Relaxed structures from a DFT study of an O vacancy holding one H in amorphous Ga-Zn oxide (Ga:Zn = 1:2)

They can include metastable forms and reference structures, such as a clean host or a free molecule. Learned potentials proposed many of the starting structures, and made any amorphous part.

A periodic cell (Ga24HO83Zn48, charge +1), relaxed in r2SCAN:
156
Lattice="12.5407 0 0 0 12.5407 0 0 0 12.5407" pbc="T T T"
O 11.787 0.889 0.034
O 7.011 11.522 0.038
Zn 2.072 11.026 0.135
Ga 7.25 7.786 0.183
O 6.796 3.082 0.458
Zn 1.133 3.984 0.509
O 0.224 10.355 0.456
O 8.873 1.232 0.627
Ga 5.595 10.489 0.57
O 9.713 6.421 0.93
Ga 11.716 11.826 0.878
O 4.505 1.462 0.95
Ga 10.181 4.64 0.996
O 10.119 10.874 1.069
Zn 2.647 1.041 1.176
O 1.798 5.773 1.161
H 0.587 7.75 1.206
Zn 7.045 4.826 1.265
Zn 8.419 11.911 1.286
O 12.255 7.506 1.55
O 11.923 4.447 1.57
Ga 3.07 7.266 1.614
Zn 12.078 1.932 1.745
O 1.456 2.482 1.836
Zn 11.596 9.429 1.913
O 7.444 8.007 2.029
O 2.446 11.856 2.127
O 8.891 3.936 2.195
Ga 8.883 2.059 2.259
O 4.751 6.745 2.331
O 5.273 9.986 2.31
Zn 5.455 2.077 2.493
Ga 0.298 5.805 2.533
O 12.258 12.38 2.587
O 4.175 3.61 2.73
Zn 9.179 7.296 2.691
Ga 5.797 8.274 2.881
O 10.556 1.77 2.971
O 7.282 1.702 3.106
Zn 4.068 11.262 3.117
Ga 2.399 3.334 3.214
O 6.635 4.928 3.15
O 8.016 11.408 3.2
O 10.201 8.901 3.3
O 0.474 9.695 3.319
Ga 4.848 5.195 3.407
Zn 2.256 8.754 3.547
Ga 1.199 11.423 3.481
O 1.463 4.824 3.627
O 5.097 0.262 3.827
Ga 6.951 0.12 4.034
Ga 8.217 4.554 3.968
O 9.252 6.015 4.128
Ga 9.129 10.199 4.144
Ga 11.232 0.45 4.151
O 12.266 6.621 4.194
Zn 11.877 8.502 4.407
O 2.776 10.574 4.436
O 5.472 8.312 4.663
O 2.574 2.41 4.796
O 10.36 11.423 4.84
O 4.035 5.448 4.997
O 0.425 12.363 4.99
Zn 1.473 5.94 5.188
Zn 4.168 1.206 5.255
Zn 10.762 5.93 5.321
O 8.22 3.438 5.42
O 2.208 7.783 5.361
Zn 4.187 7.277 5.612
O 8.276 9.441 5.553
O 10.691 1.326 5.733
O 7.369 0.566 5.78
Zn 1.325 1.31 5.827
O 5.145 2.746 5.888
Zn 3.513 3.858 5.987
Zn 6.378 9.316 6.036
O 11.505 4.322 6.067
Zn 9.37 0.077 6.248
Ga 6.895 2.378 6.197
Zn 10.056 3.042 6.221
O 12.283 9.175 6.184
Zn 3.401 11.032 6.231
Zn 11.947 11.08 6.162
O 3 0.414 6.632
O 1.877 4.823 6.817
Ga 1.478 8.657 6.843
O 5.361 10.85 6.793
O 10.117 6.792 6.99
Zn 8.702 8.171 7.032
Ga 0.242 3.96 7.327
O 0.662 2.186 7.39
O 4.065 7.137 7.516
Zn 11.408 8.113 7.645
O 6.864 8.181 7.612
O 2.32 10.081 7.565
Zn 6.915 11.775 7.589
O 8.752 11.915 7.846
O 11.507 11.639 7.91
O 0.698 7.456 8.046
O 6.844 2.072 8.053
O 9.501 3.399 8.073
Zn 2.703 6.052 8.149
Zn 12.095 0.873 8.349
Zn 10.045 5.266 8.327
Ga 2.727 0.9 8.423
O 9.93 9.134 8.486
Ga 5.494 7.497 8.613
Zn 4.806 10.615 8.692
Ga 10.018 10.993 8.79
O 3.431 2.541 8.912
O 11.967 4.665 8.906
Zn 5.293 2.242 9.142
Ga 8.273 2.613 9.117
O 1.225 0.226 9.262
Zn 1.928 10.922 9.314
O 3.721 12.065 9.282
Zn 0.369 6.217 9.537
O 6.591 11.224 9.544
O 4.915 8.958 9.659
O 5.817 6.184 9.816
O 2.274 5.54 9.909
O 9.309 6.156 9.863
O 11.493 1.69 9.99
Zn 9.588 7.989 10.055
Zn 2.67 3.667 10.353
O 7.505 3.667 10.422
Zn 7.574 5.59 10.399
O 8.502 1.335 10.517
Zn 11.55 3.527 10.527
Zn 6.686 9.569 10.521
O 9.983 11.406 10.572
O 1.927 9.744 10.842
Zn 7.052 0.012 10.865
O 5.458 1.325 10.865
Zn 0.685 1.221 11.04
Zn 10.303 0.687 11.135
Zn 3.962 0.019 11.167
O 0.936 3.282 11.305
O 0.215 6.931 11.307
Zn 3.785 8.98 11.28
Zn 0.23 9.076 11.264
O 8.24 8.699 11.389
O 10.917 8.728 11.352
Zn 4.906 5.866 11.504
O 4.179 4.029 11.617
Zn 1.98 6.312 11.712
Ga 8.306 2.684 11.896
Zn 9.619 10.075 11.89
O 2.178 0.373 11.951
O 9.996 3.64 11.991
Ga 5.172 2.614 12.212
O 4.033 10.857 12.21
O 3.567 7.253 12.268
O 5.811 8.857 12.266
O 6.826 6.035 12.355
Zn 11.124 7.083 12.367

A periodic cell (Ga24HO83Zn48, charge +1), relaxed in HSE06:
156
Lattice="12.5407 0 0 0 12.5407 0 0 0 12.5407" pbc="T T T"
O 11.788 0.87 0.029
O 7.006 11.519 0.047
Zn 2.07 11.03 0.129
Ga 7.243 7.795 0.182
O 6.806 3.085 0.452
Zn 1.113 3.974 0.527
O 0.22 10.353 0.46
O 8.869 1.235 0.641
Ga 5.593 10.488 0.573
O 9.729 6.414 0.942
Ga 11.708 11.816 0.874
O 4.508 1.478 0.955
Ga 10.182 4.636 1.012
O 1.8 5.769 1.149
O 10.114 10.871 1.061
Zn 2.654 1.041 1.174
H 0.604 7.773 1.246
Zn 7.05 4.826 1.257
Zn 8.416 11.912 1.294
O 11.924 4.468 1.574
Ga 3.073 7.257 1.598
O 12.27 7.515 1.559
Zn 12.088 1.883 1.754
O 1.455 2.478 1.849
Zn 11.593 9.433 1.921
O 7.43 8.008 2.025
O 2.44 11.862 2.13
O 8.896 3.935 2.209
Ga 8.885 2.063 2.265
O 4.745 6.747 2.332
O 5.264 9.988 2.308
Zn 5.455 2.079 2.499
Ga 0.304 5.812 2.53
O 12.246 12.372 2.582
O 4.171 3.613 2.741
Zn 9.169 7.3 2.691
Ga 5.786 8.278 2.878
O 10.557 1.759 2.97
O 7.286 1.702 3.106
O 6.631 4.928 3.14
Zn 4.066 11.273 3.121
Ga 2.397 3.341 3.216
O 8.013 11.417 3.215
O 10.194 8.907 3.303
O 0.471 9.704 3.321
Ga 4.848 5.198 3.4
Ga 1.195 11.428 3.477
O 1.477 4.84 3.616
Zn 2.255 8.764 3.553
O 5.1 0.269 3.836
Ga 6.95 0.133 4.041
Ga 8.202 4.558 3.97
O 9.233 6.016 4.128
Ga 9.124 10.202 4.146
Ga 11.223 0.447 4.154
O 12.262 6.618 4.191
Zn 11.879 8.502 4.401
O 2.772 10.587 4.434
O 5.46 8.312 4.655
O 2.574 2.418 4.794
O 10.357 11.421 4.837
O 4.053 5.445 4.993
O 0.42 12.375 4.976
Zn 1.459 5.943 5.186
Zn 4.17 1.22 5.263
Zn 10.75 5.92 5.308
O 8.206 3.448 5.421
O 2.205 7.783 5.366
O 8.273 9.439 5.546
Zn 4.185 7.268 5.614
O 10.667 1.323 5.723
O 7.362 0.58 5.783
Zn 1.33 1.313 5.826
O 5.146 2.748 5.907
Zn 3.515 3.866 5.974
Zn 6.377 9.3 6.029
O 11.495 4.322 6.068
Zn 9.354 0.07 6.237
Ga 6.894 2.389 6.209
Zn 10.049 3.041 6.22
O 12.287 9.178 6.177
Zn 3.4 11.03 6.235
Zn 11.946 11.085 6.154
O 3.001 0.416 6.634
O 1.865 4.825 6.812
Ga 1.472 8.656 6.841
O 5.365 10.84 6.796
O 10.118 6.793 6.977
Zn 8.699 8.167 7.026
Ga 0.234 3.962 7.322
O 0.645 2.191 7.374
O 4.069 7.125 7.518
Zn 11.405 8.113 7.625
O 6.86 8.161 7.599
O 2.317 10.074 7.56
Zn 6.917 11.765 7.602
O 8.757 11.887 7.831
O 11.51 11.64 7.904
O 0.695 7.463 8.047
O 6.846 2.092 8.062
O 9.494 3.399 8.073
Zn 2.695 6.05 8.141
Zn 10.042 5.268 8.318
Ga 2.741 0.889 8.426
Zn 12.107 0.872 8.352
O 9.936 9.129 8.484
Ga 5.497 7.486 8.607
Zn 4.816 10.604 8.692
Ga 10.026 10.984 8.777
O 3.433 2.525 8.922
O 11.97 4.667 8.903
Ga 8.275 2.619 9.124
Zn 5.3 2.262 9.159
O 1.237 0.23 9.26
Zn 1.929 10.919 9.308
O 3.721 12.05 9.28
Zn 0.377 6.216 9.536
O 6.588 11.229 9.551
O 4.925 8.945 9.656
O 5.823 6.174 9.803
O 9.302 6.165 9.844
O 2.276 5.538 9.906
O 11.5 1.688 9.99
Zn 9.583 7.994 10.06
Zn 2.678 3.669 10.357
O 7.519 3.665 10.431
Zn 7.578 5.585 10.396
O 8.505 1.341 10.522
Zn 11.569 3.521 10.523
Zn 6.68 9.57 10.525
O 9.989 11.397 10.555
O 1.924 9.753 10.844
Zn 7.051 0.016 10.877
O 5.458 1.324 10.872
Zn 0.689 1.221 11.042
Zn 10.308 0.677 11.114
Zn 3.961 0.012 11.163
O 0.944 3.282 11.312
O 0.222 6.938 11.304
Zn 3.785 8.985 11.276
Zn 0.234 9.065 11.281
O 8.232 8.703 11.392
O 10.914 8.717 11.359
Zn 4.916 5.863 11.492
O 4.198 4.022 11.607
Zn 1.983 6.313 11.708
Ga 8.32 2.684 11.903
Zn 9.626 10.073 11.879
O 2.184 0.374 11.953
O 9.999 3.642 12.008
Ga 5.184 2.612 12.215
O 4.037 10.857 12.213
O 3.571 7.252 12.259
O 5.81 8.865 12.268
O 6.83 6.046 12.355
Zn 11.139 7.086 12.382

A periodic cell (Ga24HO83Zn48, charge +1), relaxed in r2SCAN:
156
Lattice="12.5407 0 0 0 12.5407 0 0 0 12.5407" pbc="T T T"
O 11.867 0.486 0.058
O 7.002 11.62 0.086
Zn 11.275 7.331 0.151
Ga 7.282 7.744 0.206
Ga 5.63 10.528 0.424
O 6.817 3.037 0.471
O 0.463 10.198 0.485
O 8.957 1.259 0.618
Zn 0.961 3.938 0.559
O 4.551 1.417 0.946
O 9.648 6.519 0.924
Ga 10.174 4.749 0.982
Ga 11.706 11.412 1.024
Zn 2.672 1.093 1.142
O 1.914 5.621 1.055
O 9.987 10.847 1.053
Zn 7.074 4.786 1.246
Zn 8.44 11.959 1.326
Ga 3.023 7.152 1.358
O 11.893 4.557 1.588
Zn 12.125 1.579 1.686
Zn 1.194 8.802 1.694
O 12.316 7.496 1.778
O 1.391 2.423 1.861
H 4.081 9.564 1.865
O 7.362 8.016 2.067
Ga 8.967 2.105 2.244
O 8.894 3.978 2.186
O 4.948 9.9 2.185
O 2.455 11.952 2.171
O 4.58 6.745 2.361
Zn 5.508 2.104 2.463
Ga 0.269 5.89 2.554
O 12.209 12.216 2.642
O 4.128 3.557 2.723
Zn 9.225 7.367 2.693
O 10.623 1.728 2.943
Ga 5.754 8.119 2.911
O 7.356 1.749 3.083
O 6.583 4.978 3.109
Zn 4.078 11.554 3.147
Ga 2.326 3.348 3.2
O 7.92 11.401 3.225
Ga 4.778 5.141 3.376
O 0.759 9.682 3.421
O 10.038 8.895 3.499
Ga 1.228 11.499 3.526
O 1.53 4.936 3.58
O 5.161 0.402 3.85
Ga 8.167 4.591 3.95
Ga 7.021 0.215 4.069
O 9.197 6.041 4.121
Zn 11.822 8.551 4.096
Ga 11.203 0.435 4.189
Zn 2.425 8.98 4.17
Ga 9.054 10.23 4.226
O 12.257 6.638 4.312
O 2.927 10.804 4.538
O 5.26 8.404 4.625
O 2.504 2.439 4.799
O 10.29 11.468 4.909
O 4.116 5.409 5.023
O 0.401 12.375 5.027
Zn 1.315 5.914 5.248
Zn 4.129 1.265 5.279
Zn 10.697 5.995 5.324
O 8.169 3.49 5.416
O 2.246 7.699 5.545
O 10.682 1.388 5.726
Zn 4.237 7.17 5.721
O 8.148 9.629 5.695
O 7.374 0.637 5.818
Zn 1.265 1.345 5.864
O 5.108 2.776 5.933
Zn 3.461 3.868 5.986
Zn 6.267 9.329 6.022
O 11.468 4.378 6.101
O 12.261 9.144 6.091
Ga 6.866 2.44 6.238
Zn 10.013 3.098 6.188
Zn 11.898 11.03 6.175
Zn 9.39 0.153 6.326
Zn 3.413 11.123 6.391
O 2.963 0.487 6.659
O 1.82 4.796 6.819
O 5.351 10.878 6.846
Ga 1.364 8.624 6.93
O 10.005 6.807 6.982
Zn 8.619 8.208 7.034
O 0.602 2.177 7.448
Ga 0.177 3.948 7.37
O 6.755 8.073 7.48
O 2.262 10.064 7.547
Zn 6.94 11.747 7.544
O 4.035 7.029 7.597
Zn 11.292 8.155 7.551
O 11.445 11.63 7.918
O 8.724 12.047 7.926
O 6.819 2.147 8.082
O 9.489 3.381 8.062
O 0.532 7.504 8.135
Zn 2.704 5.911 8.193
Zn 10.011 5.26 8.289
Zn 12.035 0.856 8.41
Ga 2.684 0.92 8.454
O 9.84 9.144 8.496
Ga 5.5 7.418 8.617
Zn 4.857 10.612 8.764
Ga 9.945 10.995 8.81
O 11.91 4.635 8.943
O 3.401 2.534 8.958
Ga 8.283 2.599 9.134
Zn 5.272 2.304 9.159
O 3.701 12.045 9.243
O 1.193 0.201 9.275
Zn 1.905 10.916 9.266
Zn 0.266 6.212 9.577
O 4.978 8.906 9.648
O 6.632 11.149 9.567
O 5.875 6.1 9.781
O 9.328 6.152 9.834
O 2.158 5.405 9.89
O 11.445 1.625 10.084
Zn 9.707 7.947 10.104
Zn 2.602 3.57 10.438
Zn 7.633 5.578 10.412
O 8.54 1.337 10.531
O 7.537 3.662 10.452
Zn 6.756 9.468 10.487
Zn 11.505 3.49 10.552
O 9.81 11.371 10.585
O 5.521 1.286 10.826
O 1.968 9.72 10.764
Zn 7.158 12.515 10.813
Zn 4.022 0.039 11.102
Zn 0.633 1.139 11.081
Zn 3.785 8.912 11.205
Zn 0.309 8.956 11.204
Zn 10.303 0.574 11.271
O 0.875 3.195 11.36
Zn 4.944 5.754 11.437
O 0.223 6.923 11.356
O 8.258 8.622 11.399
O 10.972 8.751 11.367
O 4.224 3.933 11.549
Zn 1.955 6.174 11.669
O 2.26 0.427 11.904
Ga 8.351 2.683 11.903
Zn 9.608 10.018 11.921
O 10.01 3.677 12.019
O 3.626 7.141 12.073
O 4.048 10.843 12.123
Ga 5.224 2.548 12.188
O 5.837 8.844 12.295
O 6.816 6.011 12.362
Zn 2.083 11.091 12.45

A periodic cell (Ga24HO83Zn48, charge +1), relaxed in HSE06:
156
Lattice="12.5407 0 0 0 12.5407 0 0 0 12.5407" pbc="T T T"
O 11.865 0.496 0.063
O 6.979 11.619 0.103
Zn 11.274 7.315 0.153
Ga 7.269 7.755 0.202
Ga 5.612 10.526 0.431
O 6.821 3.047 0.467
O 0.453 10.214 0.478
O 8.941 1.261 0.633
Zn 0.978 3.938 0.571
O 9.66 6.497 0.938
O 4.546 1.435 0.951
Ga 10.179 4.733 0.998
O 1.925 5.628 1.042
O 9.986 10.861 1.038
Ga 11.701 11.427 1.023
Zn 2.672 1.079 1.15
Zn 7.082 4.792 1.243
Zn 8.431 11.954 1.33
Ga 3.034 7.147 1.357
O 11.899 4.553 1.591
Zn 12.125 1.578 1.698
Zn 1.169 8.818 1.686
O 12.326 7.484 1.772
O 1.397 2.425 1.87
H 4.075 9.556 1.876
O 7.352 8.018 2.059
O 8.898 3.971 2.201
O 4.939 9.895 2.187
O 2.456 11.963 2.199
Ga 8.962 2.103 2.252
O 4.585 6.745 2.365
Zn 5.502 2.097 2.472
Ga 0.265 5.887 2.555
O 12.205 12.216 2.642
O 4.128 3.559 2.736
Zn 9.213 7.361 2.696
O 10.615 1.716 2.945
Ga 5.753 8.116 2.913
O 7.354 1.746 3.089
O 6.583 4.977 3.106
Ga 2.328 3.352 3.203
O 7.923 11.409 3.241
Zn 4.074 11.546 3.169
Ga 4.783 5.141 3.374
O 0.755 9.686 3.421
O 10.035 8.896 3.487
Ga 1.221 11.499 3.526
O 1.536 4.943 3.568
O 5.162 0.399 3.861
Ga 8.156 4.589 3.955
Ga 7.017 0.221 4.077
O 9.181 6.036 4.125
Zn 11.819 8.548 4.089
Ga 11.197 0.431 4.192
Zn 2.424 8.977 4.151
Ga 9.056 10.225 4.223
O 12.249 6.632 4.306
O 2.922 10.794 4.546
O 5.27 8.399 4.624
O 2.509 2.448 4.8
O 10.294 11.459 4.902
O 4.123 5.409 5.016
O 0.399 12.383 5.017
Zn 1.318 5.92 5.235
Zn 4.134 1.281 5.286
Zn 10.69 5.982 5.315
O 8.158 3.492 5.419
O 2.248 7.705 5.538
O 10.659 1.376 5.719
Zn 4.24 7.165 5.719
O 8.155 9.608 5.68
O 7.367 0.644 5.822
Zn 1.276 1.345 5.863
O 5.112 2.781 5.953
Zn 3.464 3.876 5.98
Zn 6.279 9.323 6.025
O 11.456 4.369 6.101
O 12.268 9.147 6.088
Zn 10.008 3.086 6.193
Zn 11.9 11.035 6.169
Zn 9.372 0.131 6.308
Ga 6.867 2.444 6.251
Zn 3.419 11.12 6.392
O 2.97 0.487 6.662
O 1.809 4.801 6.812
Ga 1.366 8.628 6.917
O 5.359 10.869 6.855
O 10.015 6.804 6.975
Zn 8.623 8.199 7.032
O 0.589 2.183 7.429
Ga 0.17 3.95 7.36
O 6.76 8.063 7.482
Zn 11.303 8.146 7.535
O 2.262 10.06 7.542
O 4.043 7.023 7.595
Zn 6.937 11.755 7.576
O 11.462 11.627 7.917
O 8.736 12.01 7.912
O 6.822 2.149 8.092
O 9.478 3.378 8.065
O 0.552 7.498 8.122
Zn 2.678 5.935 8.175
Zn 10.009 5.258 8.287
Zn 12.049 0.857 8.413
Ga 2.702 0.915 8.456
O 9.859 9.136 8.492
Ga 5.503 7.41 8.611
Zn 4.86 10.604 8.765
Ga 9.966 10.985 8.8
O 11.915 4.636 8.937
O 3.407 2.525 8.961
Ga 8.285 2.596 9.143
Zn 5.281 2.33 9.181
Zn 1.898 10.921 9.249
O 3.701 12.036 9.243
O 1.208 0.216 9.276
Zn 0.277 6.207 9.572
O 4.983 8.898 9.646
O 6.622 11.166 9.58
O 5.879 6.098 9.773
O 9.316 6.159 9.819
O 2.169 5.419 9.885
O 11.451 1.627 10.084
Zn 9.689 7.952 10.105
Zn 2.611 3.585 10.427
Zn 7.632 5.569 10.411
O 8.538 1.335 10.539
O 7.545 3.653 10.459
Zn 6.745 9.478 10.492
Zn 11.52 3.488 10.553
O 9.848 11.361 10.57
O 5.511 1.295 10.839
O 1.953 9.728 10.754
Zn 7.135 12.53 10.838
Zn 4.015 0.04 11.1
Zn 0.636 1.153 11.087
Zn 3.778 8.919 11.196
Zn 0.298 8.952 11.207
Zn 10.31 0.568 11.255
O 0.227 6.929 11.346
O 0.886 3.206 11.364
Zn 4.949 5.761 11.429
O 8.248 8.633 11.402
O 10.962 8.732 11.375
O 4.236 3.936 11.541
Zn 1.959 6.191 11.662
O 2.258 0.427 11.909
Ga 8.357 2.679 11.912
Zn 9.62 10.019 11.911
O 10.009 3.674 12.031
O 3.629 7.152 12.074
O 4.042 10.841 12.122
Ga 5.226 2.557 12.198
O 5.835 8.856 12.295
O 6.818 6.023 12.364
Zn 2.069 11.087 12.409

A periodic cell (Ga24HO83Zn48, charge +1), relaxed in r2SCAN:
156
Lattice="12.5407 0 0 0 12.5407 0 0 0 12.5407" pbc="T T T"
O 7.039 11.409 0.023
O 11.87 0.444 0.065
Zn 11.228 7.437 0.163
Ga 7.237 7.686 0.248
O 2.729 8.013 0.262
O 6.819 3.014 0.454
Zn 0.971 3.875 0.541
O 0.458 10.215 0.468
Ga 5.584 10.418 0.517
O 8.957 1.248 0.594
O 2.251 5.324 0.731
Ga 3.668 6.501 0.863
O 4.564 1.414 1.011
Ga 10.204 4.757 1.009
O 9.748 6.537 1.028
Ga 11.663 11.361 1.019
Zn 2.687 1.084 1.136
O 9.929 10.868 1.079
Zn 7.138 4.72 1.325
Zn 8.35 11.958 1.336
Zn 1.3 8.741 1.478
O 11.934 4.532 1.6
Zn 12.176 1.482 1.705
O 12.505 7.392 1.673
O 1.396 2.392 1.875
O 7.3 7.946 2.116
O 2.452 11.912 2.101
Ga 9.006 2.062 2.246
O 8.941 3.946 2.221
O 5.161 10.025 2.275
Zn 5.498 2.151 2.53
O 4.532 6.785 2.464
O 4.129 3.619 2.708
Ga 0.153 5.874 2.654
O 12.214 12.057 2.673
Zn 9.175 7.401 2.751
O 10.66 1.635 2.925
Ga 5.634 8.32 2.857
Zn 4.136 11.491 3.026
O 7.38 1.754 3.074
Ga 2.331 3.382 3.173
O 6.577 4.89 3.156
O 1.149 9.464 3.332
O 7.971 11.463 3.254
O 1.584 5.022 3.476
Ga 4.793 5.163 3.461
O 10.143 8.903 3.483
Ga 1.29 11.383 3.504
O 5.139 0.432 3.804
Ga 8.177 4.558 3.995
Zn 11.986 8.602 4.032
Ga 6.989 0.237 4.075
O 9.172 6.036 4.136
Ga 11.208 0.358 4.203
Ga 9.078 10.213 4.187
O 12.259 6.649 4.346
Zn 2.849 9.052 4.356
O 2.96 10.968 4.546
O 4.951 8.492 4.604
O 2.455 2.486 4.778
O 10.261 11.436 4.971
O 0.393 12.308 5.022
O 4.026 5.421 5.056
Zn 4.084 1.277 5.205
Zn 1.467 5.975 5.187
Zn 10.67 6.058 5.333
O 8.142 3.481 5.468
O 8.048 9.526 5.537
O 10.628 1.369 5.704
O 2.303 7.727 5.656
O 7.296 0.664 5.839
Zn 1.234 1.326 5.806
O 5.075 2.805 5.827
Zn 4.292 7.12 5.871
Zn 6.162 9.383 5.933
O 12.238 9.182 6.037
Zn 3.437 3.848 6.059
Zn 9.976 3.066 6.237
O 11.353 4.435 6.171
Zn 9.283 0.176 6.281
Ga 6.794 2.463 6.281
Zn 11.857 11.063 6.251
Zn 3.376 11.214 6.422
O 2.936 0.563 6.633
O 1.791 4.824 6.809
Ga 1.302 8.658 6.925
O 5.286 10.87 6.862
O 9.931 6.868 6.967
Zn 8.513 8.223 6.986
O 0.498 2.174 7.347
Ga 0.165 3.957 7.314
O 6.629 8.116 7.383
Zn 11.216 8.219 7.513
O 2.209 10.105 7.516
Zn 6.861 11.696 7.596
O 4.17 6.701 7.703
O 8.644 12.063 7.897
O 11.402 11.633 8.009
O 6.692 2.316 8.136
O 9.46 3.43 8.107
O 0.443 7.548 8.121
Zn 10.103 5.282 8.219
Zn 2.599 5.902 8.256
Zn 11.99 0.899 8.41
Ga 2.678 0.982 8.426
O 9.76 9.199 8.477
Ga 5.541 7.407 8.665
O 3.309 2.638 8.848
Zn 4.774 10.532 8.784
Ga 9.846 11.045 8.834
O 11.985 4.599 8.93
Ga 8.19 2.703 9.148
O 1.174 0.29 9.239
Zn 1.824 10.997 9.208
O 3.674 12.059 9.164
Zn 5.171 2.438 9.335
O 6.584 11.004 9.549
Zn 0.158 6.255 9.567
O 4.803 8.823 9.702
O 6.385 6.331 9.827
O 9.794 6.226 9.887
O 2.162 5.574 10.034
O 11.406 1.605 10.119
Zn 9.751 8.085 10.122
Zn 2.569 3.676 10.406
O 8.479 1.424 10.51
Zn 11.513 3.483 10.526
O 7.56 3.827 10.502
Zn 8.139 5.684 10.53
Zn 6.612 9.364 10.566
O 9.522 11.456 10.599
O 1.868 9.85 10.703
O 5.595 1.107 10.801
Zn 7.284 12.369 10.755
Zn 4.032 12.492 11.033
Zn 0.639 1.135 11.073
O 4.514 3.622 11.09
Zn 5.614 5.183 11.109
Zn 0.211 9.125 11.175
Zn 10.253 0.596 11.321
O 0.881 3.179 11.317
O 0.05 7.076 11.276
Zn 3.615 9.008 11.288
O 8.193 8.575 11.421
O 10.887 8.946 11.46
Zn 1.717 6.41 11.77
O 2.298 0.463 11.875
Ga 8.363 2.711 11.907
O 10.012 3.714 12.028
Zn 9.383 10.086 11.967
O 4.059 10.845 12.12
Ga 5.308 2.326 12.175
H 4.653 6.154 12.225
O 7.159 5.896 12.391
O 5.72 8.692 12.353
Zn 2.097 11.152 12.528

A periodic cell (Ga24HO83Zn48, charge +1), relaxed in HSE06:
156
Lattice="12.5407 0 0 0 12.5407 0 0 0 12.5407" pbc="T T T"
O 7.017 11.421 0.036
O 11.87 0.455 0.07
Zn 11.228 7.399 0.163
Ga 7.224 7.701 0.247
O 2.704 8.033 0.269
O 6.833 3.017 0.452
O 0.442 10.228 0.462
Ga 5.568 10.429 0.528
O 8.947 1.242 0.612
Zn 0.99 3.881 0.551
O 2.284 5.321 0.703
Ga 3.643 6.538 0.884
O 4.56 1.442 1.008
Ga 10.211 4.732 1.022
O 9.748 6.504 1.037
Ga 11.658 11.379 1.019
Zn 2.69 1.079 1.141
O 9.933 10.871 1.065
Zn 7.158 4.722 1.311
Zn 8.35 11.946 1.337
Zn 1.26 8.754 1.479
O 11.941 4.524 1.609
Zn 12.175 1.486 1.715
O 12.51 7.37 1.667
O 1.403 2.4 1.884
O 7.295 7.955 2.11
O 2.452 11.918 2.115
O 8.944 3.937 2.232
Ga 9.001 2.059 2.253
O 5.154 10.03 2.28
Zn 5.498 2.144 2.533
O 4.544 6.788 2.457
O 4.131 3.622 2.723
Ga 0.144 5.866 2.66
O 12.212 12.064 2.67
Zn 9.168 7.391 2.751
O 10.654 1.631 2.929
Ga 5.64 8.331 2.86
Zn 4.13 11.494 3.045
O 7.38 1.752 3.082
O 6.582 4.897 3.142
Ga 2.335 3.388 3.179
O 1.133 9.475 3.33
O 7.971 11.465 3.267
O 1.59 5.031 3.469
Ga 4.806 5.165 3.451
O 10.137 8.902 3.474
Ga 1.285 11.388 3.5
O 5.143 0.433 3.815
Ga 8.166 4.555 3.995
Zn 11.975 8.599 4.04
Ga 6.99 0.241 4.081
O 9.158 6.028 4.139
Ga 11.206 0.358 4.202
Ga 9.078 10.207 4.186
O 12.243 6.64 4.34
Zn 2.835 9.056 4.346
O 4.964 8.494 4.601
O 2.951 10.961 4.552
O 2.463 2.494 4.78
O 10.27 11.426 4.956
O 0.396 12.318 5.008
O 4.06 5.42 5.051
Zn 4.095 1.293 5.218
Zn 1.439 5.974 5.186
Zn 10.657 6.03 5.332
O 8.136 3.481 5.466
O 8.059 9.505 5.53
O 2.29 7.728 5.634
O 10.616 1.353 5.698
O 7.299 0.667 5.842
Zn 1.248 1.326 5.81
O 5.085 2.806 5.856
Zn 4.28 7.122 5.851
Zn 6.179 9.369 5.944
Zn 3.443 3.859 6.041
O 12.247 9.179 6.041
O 11.367 4.411 6.142
Zn 9.981 3.057 6.227
Zn 11.866 11.065 6.236
Zn 9.278 0.151 6.266
Ga 6.803 2.465 6.294
Zn 3.388 11.213 6.424
O 2.947 0.562 6.64
O 1.784 4.828 6.802
Ga 1.311 8.66 6.916
O 5.298 10.861 6.87
O 9.945 6.851 6.968
Zn 8.527 8.212 6.989
O 0.497 2.18 7.338
Ga 0.16 3.955 7.308
O 6.646 8.113 7.403
Zn 11.235 8.197 7.503
O 2.213 10.101 7.511
Zn 6.867 11.701 7.624
O 4.138 6.774 7.693
O 8.666 12.012 7.879
O 11.428 11.627 7.997
O 6.711 2.302 8.144
O 9.461 3.41 8.098
O 0.476 7.533 8.106
Zn 10.083 5.269 8.234
Zn 2.581 5.941 8.229
Zn 12.009 0.895 8.411
Ga 2.701 0.974 8.433
O 9.791 9.179 8.474
Ga 5.532 7.411 8.66
Zn 4.783 10.527 8.784
Ga 9.88 11.024 8.82
O 3.327 2.621 8.87
O 11.978 4.603 8.919
O 1.192 0.299 9.241
Ga 8.213 2.674 9.152
Zn 1.824 10.998 9.199
O 3.675 12.047 9.171
Zn 5.194 2.474 9.351
Zn 0.177 6.245 9.56
O 6.577 11.034 9.564
O 4.822 8.824 9.715
O 6.32 6.264 9.784
O 9.724 6.213 9.88
O 2.173 5.578 10.012
O 11.416 1.608 10.111
Zn 9.729 8.067 10.123
Zn 2.573 3.681 10.399
O 8.49 1.392 10.518
Zn 11.525 3.48 10.529
O 7.594 3.782 10.503
Zn 8.065 5.656 10.506
Zn 6.609 9.396 10.581
O 9.602 11.425 10.583
O 1.853 9.854 10.7
O 5.577 1.132 10.815
Zn 7.236 12.398 10.788
Zn 4.022 12.504 11.038
Zn 0.642 1.149 11.074
O 4.512 3.646 11.112
Zn 5.515 5.266 11.162
Zn 0.206 9.105 11.186
Zn 10.27 0.579 11.296
O 0.887 3.193 11.323
O 0.059 7.055 11.271
Zn 3.609 9.028 11.291
O 8.179 8.584 11.424
O 10.883 8.897 11.463
Zn 1.74 6.414 11.748
O 2.293 0.468 11.882
Ga 8.379 2.692 11.911
O 10.025 3.69 12.048
Zn 9.416 10.076 11.952
O 4.053 10.854 12.125
Ga 5.313 2.356 12.183
H 4.6 6.308 12.184
O 7.11 5.917 12.389
O 5.715 8.713 12.362
Zn 2.08 11.157 12.505
